Relaxed structures: Cmcm FeAl6(001) on I4/m Hf5Te4(110)

6 cells of FeAl6(001) on 5 of Hf5Te4(110), with [1-10] along [1-13]; the film is strained by +4.2% and −3.3% in the plane and −0.2% along its normal. The learned potential PET-MAD placed the film on the substrate, for up to three pairs of terminations. DFT then relaxed up to 6 Å on each side of the interface, with the rest of the substrate held and the rest of the film rigid, and the same atoms of each slab alone.

The interface (108 Al, 18 Fe, 50 Hf and 40 Te atoms), relaxed in r2SCAN+rVV10:
216
Lattice="5.6602 7.5406 0 -13.2071 7.5406 0 0 0 40.32" pbc="T T F"
Te -9.435 5.839 7.045
Te -5.662 5.839 7.045
Te -1.888 5.839 7.045
Te 1.885 5.839 7.045
Te -7.548 13.38 7.045
Hf -11.324 7.97 7.464
Hf -7.551 7.97 7.464
Hf -3.777 7.97 7.464
Hf -0.004 7.97 7.464
Hf 3.77 7.97 7.464
Te -3.774 2.562 7.764
Te -0.001 2.562 7.764
Te -9.434 10.103 7.764
Te -5.661 10.103 7.764
Te -1.887 10.103 7.764
Hf -7.547 5.094 9.148
Hf -3.773 5.094 9.148
Hf 0 5.094 9.148
Hf 3.773 5.094 9.148
Hf -5.66 12.634 9.148
Hf -9.438 7.534 9.656
Hf -5.664 7.534 9.656
Hf -1.891 7.534 9.656
Hf 1.883 7.534 9.656
Hf 5.656 7.534 9.656
Hf -1.887 2.426 10.015
Hf -11.32 9.966 10.015
Hf -7.547 9.966 10.015
Hf -3.773 9.966 10.015
Hf 0 9.966 10.015
Te -5.66 5.004 11.368
Te -1.887 5.004 11.368
Te 1.887 5.004 11.368
Te -7.547 12.544 11.368
Te -3.773 12.544 11.368
Hf -11.32 7.104 12.034
Hf -7.547 7.104 12.034
Hf -3.773 7.104 12.034
Hf 0 7.104 12.034
Hf 3.773 7.104 12.034
Te 0 1.761 12.143
Te -9.434 9.302 12.143
Te -5.66 9.302 12.143
Te -1.887 9.302 12.143
Te 1.887 9.302 12.143
Te -7.547 5.779 14.61
Te -3.773 5.779 14.61
Te 0 5.779 14.61
Te 3.773 5.779 14.61
Te -5.66 13.32 14.61
Hf 0 0.436 14.719
Hf -9.434 7.977 14.719
Hf -5.66 7.977 14.719
Hf -1.887 7.977 14.719
Hf 1.887 7.977 14.719
Te 1.909 2.552 15.294
Te -3.774 10.088 15.292
Te -0.02 10.092 15.316
Te -1.868 2.554 15.367
Te -7.557 10.07 15.381
Hf -5.68 5.115 16.722
Hf -1.897 5.143 16.72
Hf 1.914 5.125 16.68
Hf -7.539 12.649 16.701
Hf -3.793 12.638 16.714
Hf -7.568 7.515 17.149
Hf 3.835 7.55 17.133
Hf -0.01 7.554 17.137
Hf -11.345 7.547 17.167
Hf -3.77 7.529 17.16
Hf -3.825 2.491 17.49
Hf 0.123 2.504 17.52
Hf -5.605 9.988 17.501
Hf -1.938 9.997 17.498
Hf -9.508 9.973 17.551
Te 0.057 5.057 18.838
Te -7.578 5.026 18.928
Te 3.756 5.013 18.876
Te -3.773 5.063 18.926
Te -5.703 12.564 18.91
Te -1.838 1.92 19.427
Te -7.498 9.293 19.531
Hf 1.958 7.207 19.635
Te -3.753 9.248 19.633
Te -0.05 9.338 19.559
Hf -9.502 7.094 19.681
Te -11.319 9.315 19.758
Hf -7.705 14.613 19.873
Hf -1.725 6.984 19.974
Hf -5.707 6.953 20.057
Al 0.674 5.406 21.654
Al -6.521 4.298 21.791
Al 3.347 6.31 21.88
Al -11.26 6.602 21.857
Al -2.34 1.459 21.981
Al -3.717 5.252 21.964
Al -8.128 10.427 22.022
Al -8.024 7.697 22.068
Al -3.624 7.884 22.072
Al 0.529 2.78 22.218
Al -1.147 9.124 22.207
Al -8.942 5.221 22.348
Al -5.604 11.534 22.274
Fe -10.371 9.083 22.522
Fe -1.617 4.069 22.642
Fe -5.8 6.622 22.567
Fe 1.084 7.809 22.565
Fe -3.334 10.384 22.702
Fe -7.696 12.811 22.673
Al -4.39 2.703 22.842
Al -0.177 0.129 22.884
Al 2.929 3.92 22.91
Al -1.365 6.484 22.888
Al -5.792 9.002 22.886
Al -9.855 7.275 23.983
Al -5.458 4.843 24.139
Al 1.622 6.054 24.07
Al -1.181 2.327 24.197
Al -2.715 8.768 24.39
Al -7.23 11.218 24.416
Al -7.367 6.629 24.643
Al -11.767 9.159 24.649
Al -2.062 11.227 24.629
Al -2.968 4.207 24.711
Al 4.179 5.608 24.698
Al 2.396 8.412 24.735
Al -6.395 13.597 24.669
Al -0.438 4.696 24.763
Al -4.791 7.221 24.77
Al -0.155 7.981 24.752
Al -9.24 9.639 24.764
Al -4.609 10.568 24.774
Al 2.14 4.099 25.628
Al -2.251 6.615 25.645
Al -6.664 9.078 25.632
Al 4.993 7.911 25.689
Al 0.542 10.398 25.653
Al -3.863 12.968 25.682
Al -2.591 2.343 26.947
Al 0.036 2.801 26.945
Fe -1.8 4.661 26.948
Al -6.994 4.857 26.947
Al -4.366 5.314 26.945
Al 0.239 6.113 26.947
Al 2.866 6.571 26.945
Fe -6.202 7.174 26.948
Al -11.396 7.37 26.947
Al -8.769 7.828 26.945
Fe 1.03 8.431 26.948
Al -4.163 8.627 26.947
Al -1.536 9.085 26.945
Fe -10.605 9.688 26.948
Fe -3.372 10.944 26.948
Al -8.566 11.14 26.947
Al -5.939 11.598 26.945
Fe -7.775 13.458 26.948
Al 2.125 4.09 28.271
Al -2.278 6.604 28.271
Al 4.955 7.86 28.271
Al -6.68 9.117 28.271
Al 0.552 10.374 28.271
Al -3.85 12.887 28.271
Al -2.988 4.191 29.109
Al -0.448 4.514 29.086
Al -7.391 6.704 29.109
Al -4.851 7.027 29.086
Al -0.158 7.961 29.109
Al 2.382 8.284 29.086
Al -11.793 9.218 29.109
Al -9.253 9.541 29.086
Al -4.561 10.475 29.109
Al -2.021 10.798 29.086
Al -8.963 12.988 29.109
Al -6.423 13.311 29.086
Al -1.185 2.097 30.067
Al -5.587 4.611 30.067
Al 1.645 5.868 30.067
Al -9.99 7.125 30.067
Al -2.757 8.381 30.067
Al -7.16 10.895 30.067
Al -3.739 2.634 31.096
Al -8.141 5.147 31.096
Al -0.909 6.404 31.096
Al -12.544 7.661 31.096
Al -5.311 8.918 31.096
Al -9.714 11.431 31.096
Fe -1.699 4.094 31.218
Fe -6.102 6.607 31.218
Fe 1.131 7.864 31.218
Fe -10.504 9.121 31.218
Fe -3.272 10.378 31.218
Fe -7.674 12.891 31.218
Al 0.849 3.449 31.443
Al -3.553 5.963 31.443
Al 3.679 7.22 31.443
Al -7.956 8.476 31.443
Al -0.723 9.733 31.443
Al -5.125 12.246 31.443
Al -1.203 2.105 32.791
Al -5.606 4.619 32.791
Al 1.627 5.876 32.791
Al -10.008 7.132 32.791
Al -2.776 8.389 32.791
Al -7.178 10.903 32.791
Al -3.122 3.932 33.431
Al -0.756 4.91 33.372
Al -7.524 6.445 33.431
Al -5.158 7.423 33.372
Al -0.292 7.702 33.431
Al 2.075 8.68 33.372
Al -11.927 8.959 33.431
Al -9.56 9.937 33.372
Al -4.694 10.215 33.431
Al -2.328 11.193 33.372
Al -9.097 12.729 33.431
Al -6.73 13.707 33.372

The strained slab of Cmcm FeAl6(001) alone (108 Al and 18 Fe atoms), relaxed in r2SCAN+rVV10:
126
Lattice="5.6602 7.5406 0 -13.2071 7.5406 0 0 0 25.6" pbc="T T F"
Al -1.178 2.172 6.732
Al -5.58 4.686 6.731
Al 1.652 5.942 6.732
Al -9.982 7.199 6.732
Al -2.75 8.456 6.732
Al -7.152 10.969 6.733
Al -3.633 2.718 7.84
Al -8.035 5.231 7.84
Al -0.803 6.488 7.84
Al -12.438 7.745 7.84
Al -5.205 9.002 7.841
Al -9.608 11.515 7.841
Al 0.974 3.461 7.927
Al -3.429 5.975 7.927
Al 3.804 7.232 7.927
Al -7.831 8.489 7.928
Al -0.599 9.745 7.927
Al -5.001 12.259 7.928
Fe -1.6 4.13 8.112
Fe -6.003 6.644 8.112
Fe 1.23 7.901 8.112
Fe -10.405 9.157 8.112
Fe -3.172 10.414 8.112
Fe -7.575 12.928 8.113
Al -1.1 2.187 9.353
Al -5.502 4.7 9.352
Al 1.73 5.957 9.353
Al -9.904 7.214 9.354
Al -2.672 8.471 9.353
Al -7.074 10.985 9.355
Al -2.946 4.094 10.147
Al -7.349 6.607 10.147
Al -0.116 7.865 10.147
Al -11.751 9.121 10.147
Al -4.519 10.378 10.147
Al -8.921 12.892 10.147
Al -0.444 4.689 10.154
Al -4.846 7.202 10.154
Al 2.386 8.459 10.154
Al -9.249 9.716 10.154
Al -2.016 10.973 10.154
Al -6.419 13.487 10.154
Al 2.103 4.095 11.014
Al -2.299 6.609 11.014
Al 4.933 7.866 11.014
Al -6.702 9.122 11.013
Al 0.531 10.379 11.014
Al -3.872 12.893 11.014
Al -2.584 2.341 12.337
Al 0.044 2.799 12.335
Fe -1.792 4.659 12.338
Al -6.986 4.855 12.337
Al -4.359 5.312 12.335
Al 0.246 6.112 12.337
Al 2.874 6.569 12.335
Fe -6.195 7.173 12.338
Al -11.389 7.368 12.337
Al -8.761 7.826 12.335
Fe 1.038 8.429 12.338
Al -4.156 8.625 12.337
Al -1.529 9.083 12.335
Fe -10.597 9.686 12.338
Fe -3.365 10.943 12.338
Al -8.558 11.139 12.337
Al -5.931 11.596 12.335
Fe -7.767 13.456 12.338
Al 2.132 4.088 13.661
Al -2.27 6.602 13.661
Al 4.962 7.859 13.661
Al -6.673 9.116 13.661
Al 0.56 10.372 13.661
Al -3.843 12.886 13.661
Al -2.981 4.189 14.499
Al -0.441 4.512 14.476
Al -7.383 6.703 14.499
Al -4.843 7.026 14.476
Al -0.151 7.96 14.499
Al 2.389 8.283 14.476
Al -11.786 9.216 14.499
Al -9.245 9.539 14.476
Al -4.553 10.473 14.499
Al -2.013 10.796 14.476
Al -8.956 12.987 14.499
Al -6.415 13.31 14.476
Al -1.177 2.096 15.457
Al -5.58 4.609 15.457
Al 1.653 5.866 15.457
Al -9.982 7.123 15.457
Al -2.75 8.38 15.457
Al -7.152 10.893 15.457
Al -3.731 2.632 16.486
Al -8.134 5.146 16.486
Al -0.901 6.402 16.486
Al -12.536 7.659 16.486
Al -5.304 8.916 16.486
Al -9.706 11.429 16.486
Fe -1.692 4.092 16.608
Fe -6.094 6.606 16.608
Fe 1.138 7.862 16.608
Fe -10.496 9.119 16.608
Fe -3.264 10.376 16.608
Fe -7.666 12.889 16.608
Al 0.857 3.448 16.833
Al -3.546 5.961 16.833
Al 3.687 7.218 16.833
Al -7.948 8.475 16.833
Al -0.716 9.731 16.833
Al -5.118 12.245 16.833
Al -1.196 2.104 18.181
Al -5.598 4.617 18.181
Al 1.634 5.874 18.181
Al -10 7.131 18.181
Al -2.768 8.387 18.181
Al -7.17 10.901 18.181
Al -3.114 3.93 18.821
Al -0.748 4.908 18.762
Al -7.517 6.443 18.821
Al -5.15 7.421 18.762
Al -0.284 7.7 18.821
Al 2.082 8.678 18.762
Al -11.919 8.957 18.821
Al -9.553 9.935 18.762
Al -4.687 10.214 18.821
Al -2.32 11.192 18.762
Al -9.089 12.727 18.821
Al -6.723 13.705 18.762

The interface (108 Al, 18 Fe, 50 Hf and 40 Te atoms), relaxed in r2SCAN+rVV10:
216
Lattice="5.6602 7.5406 0 -13.2071 7.5406 0 0 0 40.32" pbc="T T F"
Te -9.435 5.839 6.719
Te -5.662 5.839 6.719
Te -1.888 5.839 6.719
Te 1.885 5.839 6.719
Te -7.548 13.38 6.719
Hf -11.324 7.97 7.137
Hf -7.551 7.97 7.137
Hf -3.777 7.97 7.137
Hf -0.004 7.97 7.137
Hf 3.77 7.97 7.137
Te -3.774 2.562 7.438
Te -0.001 2.562 7.438
Te -9.434 10.103 7.438
Te -5.661 10.103 7.438
Te -1.887 10.103 7.438
Hf -7.547 5.094 8.821
Hf -3.773 5.094 8.821
Hf 0 5.094 8.821
Hf 3.773 5.094 8.821
Hf -5.66 12.634 8.821
Hf -9.438 7.534 9.33
Hf -5.664 7.534 9.33
Hf -1.891 7.534 9.33
Hf 1.883 7.534 9.33
Hf 5.656 7.534 9.33
Hf -1.887 2.426 9.689
Hf -11.32 9.966 9.689
Hf -7.547 9.966 9.689
Hf -3.773 9.966 9.689
Hf 0 9.966 9.689
Te -5.66 5.004 11.041
Te -1.887 5.004 11.041
Te 1.887 5.004 11.041
Te -7.547 12.544 11.041
Te -3.773 12.544 11.041
Hf -11.32 7.104 11.708
Hf -7.547 7.104 11.708
Hf -3.773 7.104 11.708
Hf 0 7.104 11.708
Hf 3.773 7.104 11.708
Te 0 1.761 11.817
Te -9.434 9.302 11.817
Te -5.66 9.302 11.817
Te -1.887 9.302 11.817
Te 1.887 9.302 11.817
Te -7.547 5.779 14.284
Te -3.773 5.779 14.284
Te 0 5.779 14.284
Te 3.773 5.779 14.284
Te -5.66 13.32 14.284
Hf 0 0.436 14.393
Hf -9.434 7.977 14.393
Hf -5.66 7.977 14.393
Hf -1.887 7.977 14.393
Hf 1.887 7.977 14.393
Te 1.896 2.541 15.008
Te -1.885 2.554 14.98
Te -7.565 10.07 15.02
Te -3.776 10.095 15.001
Te 0.028 10.1 15.017
Hf -5.641 5.145 16.409
Hf -1.883 5.125 16.392
Hf 1.86 5.112 16.37
Hf -7.572 12.617 16.368
Hf -3.759 12.673 16.375
Hf -11.4 7.54 16.827
Hf 3.82 7.536 16.797
Hf -7.521 7.561 16.832
Hf -0.051 7.561 16.803
Hf -3.733 7.558 16.859
Hf -3.71 2.474 17.203
Hf -0.014 2.499 17.16
Hf -9.464 9.95 17.231
Hf -5.678 9.986 17.181
Hf -1.872 10.069 17.159
Te -5.697 12.52 18.511
Te -7.504 5.111 18.606
Te -3.742 5.054 18.604
Te -0.014 5.051 18.589
Te -9.448 12.541 18.551
Hf 1.913 7.148 19.143
Hf -9.521 7.099 19.171
Te -0.013 9.34 19.209
Te -3.719 9.426 19.208
Te -1.796 1.759 19.279
Te -11.419 9.302 19.309
Te -7.556 9.339 19.349
Hf -5.567 7.146 19.603
Hf -7.586 14.457 19.672
Hf -1.825 7.026 19.762
Al 0.666 6.672 21.647
Al -10.859 7.74 21.647
Al -8.294 7.669 21.646
Al -8.116 11.953 21.554
Al -5.486 12.46 21.596
Al -2.131 3.015 21.747
Al 0.491 3.544 21.721
Al -6.531 5.394 21.698
Al -3.942 5.833 21.713
Al 3.26 6.854 21.665
Al -3.488 8.559 21.725
Al -1.026 9.128 21.8
Al -10.162 10.513 22.335
Al -2.975 11.524 22.25
Al 1.513 9.121 22.434
Al -1.414 5.426 22.455
Al -5.793 7.806 22.541
Al -7.406 14.264 22.535
Al -7.674 9.872 23.599
Fe -9.631 8.395 23.716
Al -0.44 11.022 23.675
Al -1.685 1.058 23.765
Al 0.99 1.556 23.767
Al 1.161 4.871 23.836
Fe -2.497 9.563 23.771
Al -5.023 10.278 23.762
Fe -6.785 12.154 23.79
Fe -0.832 3.331 23.855
Al -3.444 4.003 23.886
Al 3.825 5.271 23.89
Fe -5.234 5.779 23.904
Al -10.441 6.091 23.912
Fe 2.012 7.109 23.89
Al -7.78 6.433 23.974
Al -3.201 7.219 24.006
Al -0.535 7.709 23.98
Al -10.124 10.37 25.015
Al -2.937 11.589 24.991
Al -1.331 5.267 25.146
Al 1.496 9.084 25.109
Al -5.729 7.755 25.189
Al -7.284 14.08 25.156
Al -8.307 8.424 25.928
Al -2.008 2.809 25.991
Al 0.518 3.323 25.976
Al -6.429 5.226 25.997
Al -3.914 5.803 26.046
Al 0.836 6.575 26.027
Al 3.344 7.129 25.982
Al -10.824 7.907 25.98
Al -3.618 9.15 25.992
Al -1.104 9.67 25.968
Al -7.981 11.573 25.961
Al -5.461 12.095 25.973
Al -0.19 0.863 26.833
Al -4.593 3.377 26.833
Al 2.64 4.634 26.833
Al -8.995 5.891 26.833
Al -1.763 7.147 26.833
Al -6.165 9.661 26.833
Fe -0.668 2.803 28.163
Al -2.504 4.663 28.16
Al 0.123 5.12 28.162
Fe -5.071 5.316 28.163
Fe 2.162 6.573 28.163
Al -6.907 7.176 28.16
Al -4.279 7.634 28.162
Fe -9.473 7.83 28.163
Al 0.326 8.433 28.16
Al 2.953 8.891 28.162
Fe -2.241 9.087 28.163
Al -11.309 9.69 28.16
Al -8.682 10.147 28.162
Al -4.077 10.947 28.16
Al -1.449 11.404 28.162
Fe -6.643 11.6 28.163
Al -8.479 13.46 28.16
Al -5.852 13.918 28.162
Al -0.188 0.875 29.489
Al -4.59 3.389 29.489
Al 2.643 4.645 29.489
Al -8.992 5.902 29.489
Al -1.76 7.159 29.489
Al -6.162 9.672 29.489
Al -2.026 2.792 30.309
Al 0.485 3.35 30.328
Al -6.429 5.306 30.309
Al -3.917 5.864 30.328
Al 0.804 6.563 30.309
Al 3.315 7.12 30.328
Al -10.831 7.819 30.309
Al -8.32 8.377 30.328
Al -3.599 9.076 30.309
Al -1.087 9.634 30.328
Al -8.001 11.59 30.309
Al -5.49 12.147 30.328
Al -1.349 5.258 31.102
Al -5.752 7.772 31.102
Al 1.481 9.029 31.102
Al -10.154 10.285 31.102
Al -2.921 11.542 31.102
Al -7.324 14.056 31.102
Fe -0.877 3.326 32.366
Fe -5.28 5.84 32.366
Fe 1.953 7.097 32.366
Fe -9.682 8.353 32.366
Fe -2.45 9.61 32.366
Fe -6.852 12.124 32.366
Al 0.968 1.47 32.507
Al -3.434 3.983 32.507
Al 3.798 5.24 32.507
Al -7.837 6.497 32.507
Al -0.604 7.753 32.507
Al -5.007 10.267 32.507
Al -1.646 0.945 32.604
Al -6.049 3.459 32.604
Al 1.184 4.716 32.604
Al -10.451 5.972 32.604
Al -3.219 7.229 32.604
Al -7.621 9.742 32.604
Al -1.28 5.284 33.718
Al -5.683 7.797 33.718
Al 1.55 9.054 33.718
Al -10.085 10.311 33.718
Al -2.853 11.568 33.718
Al -7.255 14.081 33.718

The strained slab of Cmcm FeAl6(001) alone (108 Al and 18 Fe atoms), relaxed in r2SCAN+rVV10:
126
Lattice="5.6602 7.5406 0 -13.2071 7.5406 0 0 0 25.6" pbc="T T F"
Al 0.66 3.562 6.703
Al -3.742 6.075 6.703
Al 3.49 7.332 6.703
Al -8.145 8.589 6.703
Al -0.912 9.845 6.703
Al -5.314 12.359 6.703
Al -1.726 2.629 6.8
Al -6.128 5.142 6.8
Al 1.105 6.399 6.8
Al -10.53 7.656 6.8
Al -3.298 8.913 6.8
Al -7.7 11.427 6.8
Al -1.255 5.361 7.39
Al -5.658 7.874 7.39
Al 1.575 9.131 7.39
Al -10.06 10.388 7.39
Al -2.827 11.645 7.39
Al -7.23 14.158 7.39
Al 1.112 1.526 8.756
Al -3.29 4.039 8.756
Al 3.942 5.296 8.756
Al -7.693 6.553 8.756
Al -0.46 7.81 8.756
Al -4.862 10.323 8.756
Al -1.548 1.064 9.023
Fe -0.726 3.37 8.994
Al -5.95 3.578 9.023
Al 1.282 4.834 9.023
Fe -5.128 5.884 8.994
Al -10.352 6.091 9.023
Fe 2.105 7.141 8.994
Al -3.12 7.348 9.023
Fe -9.53 8.398 8.994
Fe -2.298 9.654 8.994
Al -7.522 9.861 9.023
Fe -6.7 12.168 8.994
Al -1.256 5.388 10.119
Al -5.658 7.902 10.119
Al 1.574 9.158 10.119
Al -10.06 10.415 10.119
Al -2.828 11.672 10.119
Al -7.23 14.185 10.119
Al -1.984 2.949 11.102
Al 0.565 3.288 11.086
Al -6.386 5.462 11.102
Al -3.837 5.801 11.086
Al 0.847 6.719 11.102
Al 3.395 7.058 11.086
Al -10.788 7.976 11.102
Al -8.24 8.315 11.086
Al -3.556 9.233 11.102
Al -1.007 9.572 11.086
Al -7.958 11.746 11.102
Al -5.41 12.085 11.086
Al -0.157 0.868 11.938
Al -4.559 3.382 11.938
Al 2.673 4.638 11.938
Al -8.962 5.895 11.938
Al -1.729 7.152 11.938
Al -6.132 9.665 11.938
Fe -0.635 2.808 13.268
Al -2.471 4.668 13.265
Al 0.156 5.125 13.267
Fe -5.037 5.321 13.268
Fe 2.195 6.578 13.268
Al -6.874 7.181 13.265
Al -4.246 7.639 13.267
Fe -9.44 7.835 13.268
Al 0.359 8.438 13.265
Al 2.986 8.895 13.267
Fe -2.207 9.091 13.268
Al -11.276 9.695 13.265
Al -8.649 10.152 13.267
Al -4.043 10.951 13.265
Al -1.416 11.409 13.267
Fe -6.61 11.605 13.268
Al -8.446 13.465 13.265
Al -5.818 13.922 13.267
Al -0.154 0.88 14.594
Al -4.557 3.393 14.594
Al 2.676 4.65 14.594
Al -8.959 5.907 14.594
Al -1.727 7.164 14.594
Al -6.129 9.677 14.594
Al -1.993 2.797 15.415
Al 0.518 3.355 15.433
Al -6.396 5.311 15.415
Al -3.884 5.868 15.433
Al 0.837 6.567 15.415
Al 3.348 7.125 15.433
Al -10.798 7.824 15.415
Al -8.286 8.382 15.433
Al -3.566 9.081 15.415
Al -1.054 9.639 15.433
Al -7.968 11.594 15.415
Al -5.456 12.152 15.433
Al -1.316 5.263 16.207
Al -5.718 7.777 16.207
Al 1.514 9.033 16.207
Al -10.121 10.29 16.207
Al -2.888 11.547 16.207
Al -7.291 14.06 16.207
Fe -0.844 3.331 17.471
Fe -5.247 5.845 17.471
Fe 1.986 7.101 17.471
Fe -9.649 8.358 17.471
Fe -2.416 9.615 17.471
Fe -6.819 12.128 17.471
Al 1.001 1.474 17.613
Al -3.401 3.988 17.613
Al 3.831 5.245 17.613
Al -7.804 6.501 17.613
Al -0.571 7.758 17.613
Al -4.973 10.272 17.613
Al -1.613 0.95 17.709
Al -6.016 3.463 17.709
Al 1.217 4.72 17.709
Al -10.418 5.977 17.709
Al -3.185 7.234 17.709
Al -7.588 9.747 17.709
Al -1.247 5.288 18.824
Al -5.649 7.802 18.824
Al 1.583 9.059 18.824
Al -10.052 10.316 18.824
Al -2.819 11.572 18.824
Al -7.222 14.086 18.824

The interface (108 Al, 18 Fe, 50 Hf and 40 Te atoms), relaxed in r2SCAN+rVV10:
216
Lattice="5.6602 7.5406 0 -13.2071 7.5406 0 0 0 40.32" pbc="T T F"
Te -9.435 5.839 7.037
Te -5.662 5.839 7.037
Te -1.888 5.839 7.037
Te 1.885 5.839 7.037
Te -7.548 13.38 7.037
Hf -11.324 7.97 7.455
Hf -7.551 7.97 7.455
Hf -3.777 7.97 7.455
Hf -0.004 7.97 7.455
Hf 3.77 7.97 7.455
Te -3.774 2.562 7.756
Te -0.001 2.562 7.756
Te -9.434 10.103 7.756
Te -5.661 10.103 7.756
Te -1.887 10.103 7.756
Hf -7.547 5.094 9.139
Hf -3.773 5.094 9.139
Hf 0 5.094 9.139
Hf 3.773 5.094 9.139
Hf -5.66 12.634 9.139
Hf -9.438 7.534 9.648
Hf -5.664 7.534 9.648
Hf -1.891 7.534 9.648
Hf 1.883 7.534 9.648
Hf 5.656 7.534 9.648
Hf -1.887 2.426 10.007
Hf -11.32 9.966 10.007
Hf -7.547 9.966 10.007
Hf -3.773 9.966 10.007
Hf 0 9.966 10.007
Te -5.66 5.004 11.359
Te -1.887 5.004 11.359
Te 1.887 5.004 11.359
Te -7.547 12.544 11.359
Te -3.773 12.544 11.359
Hf -11.32 7.104 12.026
Hf -7.547 7.104 12.026
Hf -3.773 7.104 12.026
Hf 0 7.104 12.026
Hf 3.773 7.104 12.026
Te 0 1.761 12.135
Te -9.434 9.302 12.135
Te -5.66 9.302 12.135
Te -1.887 9.302 12.135
Te 1.887 9.302 12.135
Te -7.547 5.779 14.602
Te -3.773 5.779 14.602
Te 0 5.779 14.602
Te 3.773 5.779 14.602
Te -5.66 13.32 14.602
Hf 0 0.436 14.711
Hf -9.434 7.977 14.711
Hf -5.66 7.977 14.711
Hf -1.887 7.977 14.711
Hf 1.887 7.977 14.711
Te 1.9 2.546 15.294
Te -7.562 10.088 15.303
Te -3.765 10.083 15.325
Te 0.005 10.094 15.329
Te -1.88 2.549 15.352
Hf -5.616 5.126 16.725
Hf -1.948 5.142 16.696
Hf 1.94 5.107 16.709
Hf -7.584 12.634 16.721
Hf -3.785 12.65 16.68
Hf -11.309 7.53 17.137
Hf -7.564 7.517 17.128
Hf 3.775 7.544 17.134
Hf 0.004 7.558 17.143
Hf -3.773 7.553 17.158
Hf -3.787 2.524 17.519
Hf 0.063 2.456 17.495
Hf -9.468 10.014 17.491
Hf -5.685 9.978 17.466
Hf -1.864 10 17.518
Te -7.53 5.021 18.834
Te -0.023 5.028 18.79
Te -5.631 12.541 18.875
Te 3.777 5.03 18.995
Te -3.778 5.109 18.991
Te -1.808 1.782 19.523
Te -7.562 9.246 19.509
Hf 1.853 7.151 19.592
Te -11.273 9.273 19.627
Te -3.835 9.346 19.559
Te 0.016 9.369 19.639
Hf -7.456 14.597 19.658
Hf -1.824 7.171 19.789
Hf -9.415 6.981 19.911
Hf -5.758 7.059 20.019
Al -6.995 4.575 21.524
Al 0.193 5.793 21.514
Al -8.668 11.039 21.515
Al -11.354 6.956 21.939
Al -2.641 1.794 22.129
Al -4.024 8.043 22.062
Al -3.829 12.632 22.342
Al -4.832 5.63 22.433
Al 5.02 7.587 22.445
Al -6.636 9.157 22.376
Al 2.077 3.991 22.538
Al -2.135 6.237 22.485
Al 2.394 6.871 22.454
Al -9.335 8.65 22.456
Al -2.021 9.724 22.498
Al -6.457 12.021 22.503
Al -0.484 3.475 22.606
Al 0.495 10.382 22.588
Al -7.429 6.726 22.892
Al -0.083 7.7 23.379
Al -11.818 9.04 23.441
Al -4.528 10.257 23.384
Al -2.964 3.934 23.478
Al -8.925 12.706 23.484
Fe -3.516 5.976 24.62
Al -9.835 6.996 24.601
Al -5.351 7.807 24.618
Fe -7.86 8.456 24.593
Al -2.491 11.586 24.643
Al -1.081 1.968 24.748
Fe 3.771 7.214 24.663
Al -2.656 8.25 24.704
Fe -0.651 9.691 24.674
Fe -5.063 12.266 24.653
Al -6.856 14.135 24.74
Fe 0.925 3.442 24.763
Al -5.545 4.492 24.754
Al -0.885 5.298 24.757
Al 1.728 5.752 24.767
Al 1.907 9.052 24.754
Al -9.717 10.317 24.758
Al -7.068 10.754 24.767
Al -7.364 6.428 25.786
Al -0.148 7.759 26.008
Al -4.537 10.303 26.01
Al -3.009 4.068 26.087
Al -11.747 9.033 26.05
Al -8.95 12.845 26.078
Al -4.843 6.006 26.823
Al -9.177 8.412 26.823
Al -6.674 8.938 26.844
Al -1.991 9.732 26.837
Al -6.363 12.25 26.849
Al -3.84 12.802 26.835
Al -0.409 3.433 26.872
Al 2.108 3.992 26.89
Al -2.31 6.521 26.863
Al 2.427 7.221 26.857
Al 4.944 7.771 26.873
Al 0.525 10.257 26.875
Al -2.545 2.152 27.712
Al -6.947 4.666 27.712
Al 0.286 5.923 27.712
Al -11.349 7.179 27.712
Al -4.117 8.436 27.712
Al -8.519 10.95 27.712
Al -1.823 4.612 28.949
Al -6.226 7.125 28.949
Al 1.007 8.382 28.949
Al -10.628 9.639 28.949
Al -3.395 10.896 28.949
Al -7.798 13.409 28.949
Fe 0.747 3.973 28.994
Fe -3.655 6.486 28.994
Fe 3.578 7.743 28.994
Fe -8.057 9 28.994
Fe -0.825 10.257 28.994
Fe -5.227 12.77 28.994
Al -0.065 1.663 29.098
Al -4.468 4.176 29.098
Al 2.765 5.433 29.098
Al -8.87 6.69 29.098
Al -1.637 7.946 29.098
Al -6.04 10.46 29.098
Al -2.59 2.179 30.401
Al -6.992 4.692 30.401
Al 0.24 5.949 30.401
Al -11.395 7.206 30.401
Al -4.162 8.463 30.401
Al -8.565 10.976 30.401
Al 2.05 3.758 31.117
Al -2.352 6.272 31.117
Al 4.88 7.528 31.117
Al -6.754 8.785 31.117
Al 0.478 10.042 31.117
Al -3.924 12.556 31.117
Al -0.484 3.508 31.159
Al -4.886 6.022 31.159
Al 2.346 7.279 31.159
Al -9.289 8.535 31.159
Al -2.056 9.792 31.159
Al -6.459 12.306 31.159
Al -3.21 3.845 32.43
Al -7.613 6.359 32.43
Al -0.38 7.616 32.43
Al -12.015 8.873 32.43
Al -4.783 10.129 32.43
Al -9.185 12.643 32.43
Fe 0.864 3.533 33.135
Fe -3.538 6.046 33.135
Fe 3.694 7.303 33.135
Fe -7.94 8.56 33.135
Fe -0.708 9.817 33.135
Fe -5.11 12.33 33.135
Al -1.181 2.067 33.341
Al -5.583 4.58 33.341
Al 1.65 5.837 33.341
Al -9.985 7.094 33.341
Al -2.753 8.35 33.341
Al -7.155 10.864 33.341
Al -1.072 5.109 33.394
Al -5.475 7.622 33.394
Al 1.758 8.879 33.394
Al -9.877 10.136 33.394
Al -2.645 11.393 33.394
Al -7.047 13.906 33.394
